Relaxed structures: Si0.03125Ge0.96875/Si0.8125Ge0.1875 on Si(110)

Each layer is strained to the substrate's lattice, and an alloy is one quasirandom cell.

A superlattice of the two layers (Ge74Si54), relaxed in r2SCAN:
128
Lattice="7.682 0 0 0 10.864 0 0 0 31.8012" pbc="T T T"
Ge 3.845 0.031 0.984
Si 7.678 0.001 1.016
Ge 5.755 4.046 0.99
Ge 1.925 4.065 1.02
Ge 3.845 5.485 0.995
Ge 7.677 5.471 0.989
Ge 1.9 9.481 0.996
Ge 5.782 9.473 0.995
Ge 3.842 1.326 3.038
Ge 7.681 1.301 3.019
Ge 1.915 2.733 3.043
Ge 5.767 2.735 3.032
Ge 3.842 6.771 3.049
Ge 7.681 6.765 3.042
Ge 1.919 8.182 3.048
Ge 5.763 8.182 3.051
Ge 0 0.031 5.092
Ge 3.841 0.026 5.085
Ge 1.915 4.036 5.089
Ge 5.768 4.037 5.082
Ge 3.841 5.449 5.087
Ge 0.001 5.456 5.083
Ge 1.918 9.482 5.09
Ge 5.764 9.484 5.092
Ge 3.841 1.334 7.126
Ge 1.915 2.734 7.136
Ge 5.768 2.735 7.13
Ge 0 6.763 7.126
Ge 3.841 6.768 7.129
Ge 1.917 8.177 7.131
Ge 5.765 8.178 7.132
Ge 0 1.309 7.16
Si 0 0.017 9.165
Ge 3.842 0.025 9.167
Ge 1.922 4.049 9.171
Ge 5.761 4.049 9.168
Ge 0 5.457 9.169
Ge 3.841 5.459 9.169
Ge 1.896 9.501 9.165
Ge 5.787 9.5 9.169
Ge 0 1.306 11.172
Ge 3.841 1.332 11.207
Ge 1.914 2.734 11.206
Ge 5.768 2.735 11.205
Ge 0 6.763 11.211
Ge 3.841 6.772 11.206
Ge 1.917 8.18 11.2
Ge 5.766 8.179 11.206
Ge 0.001 0.027 13.24
Ge 3.84 0.027 13.249
Ge 3.84 5.459 13.25
Ge 1.921 9.475 13.245
Ge 1.918 4.039 13.252
Ge 5.764 4.043 13.251
Ge 0.001 5.46 13.256
Ge 5.762 9.477 13.252
Ge 3.843 1.32 15.302
Ge 7.681 1.32 15.298
Ge 1.92 2.749 15.31
Ge 5.763 2.749 15.305
Ge 3.841 6.75 15.311
Ge 0 6.754 15.31
Ge 1.92 8.183 15.296
Ge 5.762 8.183 15.304
Si 1.915 4.088 17.282
Si 5.767 4.08 17.282
Si 3.845 5.404 17.284
Si 7.678 5.416 17.282
Si 1.917 9.535 17.254
Si 5.765 9.515 17.281
Si 3.845 10.84 17.267
Si 7.678 10.862 17.285
Si 0 1.374 19.195
Ge 3.841 1.374 19.202
Si 1.896 2.744 19.199
Si 5.785 2.743 19.208
Si 3.868 6.762 19.19
Si 7.655 6.764 19.198
Ge 1.923 8.123 19.168
Si 5.759 8.123 19.167
Si 7.674 0.02 21.109
Si 1.92 4.108 21.111
Si 5.761 4.081 21.145
Si 3.848 5.445 21.135
Si 7.674 5.444 21.145
Ge 5.761 9.483 21.129
Si 3.851 0.022 21.162
Ge 1.922 9.513 21.16
Ge 7.652 1.348 23.079
Si 3.869 1.351 23.082
Ge 1.945 2.746 23.073
Si 5.738 2.745 23.079
Si 0 6.78 23.084
Si 3.841 6.78 23.083
Si 1.917 8.129 23.1
Si 5.765 8.127 23.098
Si 1.919 4.101 25.033
Si 5.761 4.076 25.009
Si 3.847 5.43 25.014
Si 7.675 5.431 25.007
Si 1.921 9.514 24.99
Si 5.762 9.489 25.013
Si 3.848 10.849 24.989
Si 7.676 10.848 25.038
Si -0.001 1.369 26.946
Ge 3.841 1.368 26.943
Si 1.897 2.746 26.943
Si 5.784 2.743 26.944
Si 3.869 6.761 26.941
Si 7.654 6.765 26.938
Ge 1.925 8.127 26.928
Si 5.757 8.126 26.921
Si 3.851 0.021 28.908
Si 7.673 0.022 28.867
Si 1.917 4.107 28.855
Si 5.764 4.077 28.885
Si 3.849 5.436 28.88
Si 7.673 5.439 28.881
Ge 1.92 9.522 28.917
Ge 5.763 9.49 28.877
Ge 7.652 1.339 30.843
Si 3.868 1.367 30.812
Ge 1.94 2.731 30.802
Si 5.742 2.731 30.809
Si 0 6.79 30.805
Si 3.841 6.799 30.805
Si 1.914 8.121 30.839
Si 5.767 8.12 30.829
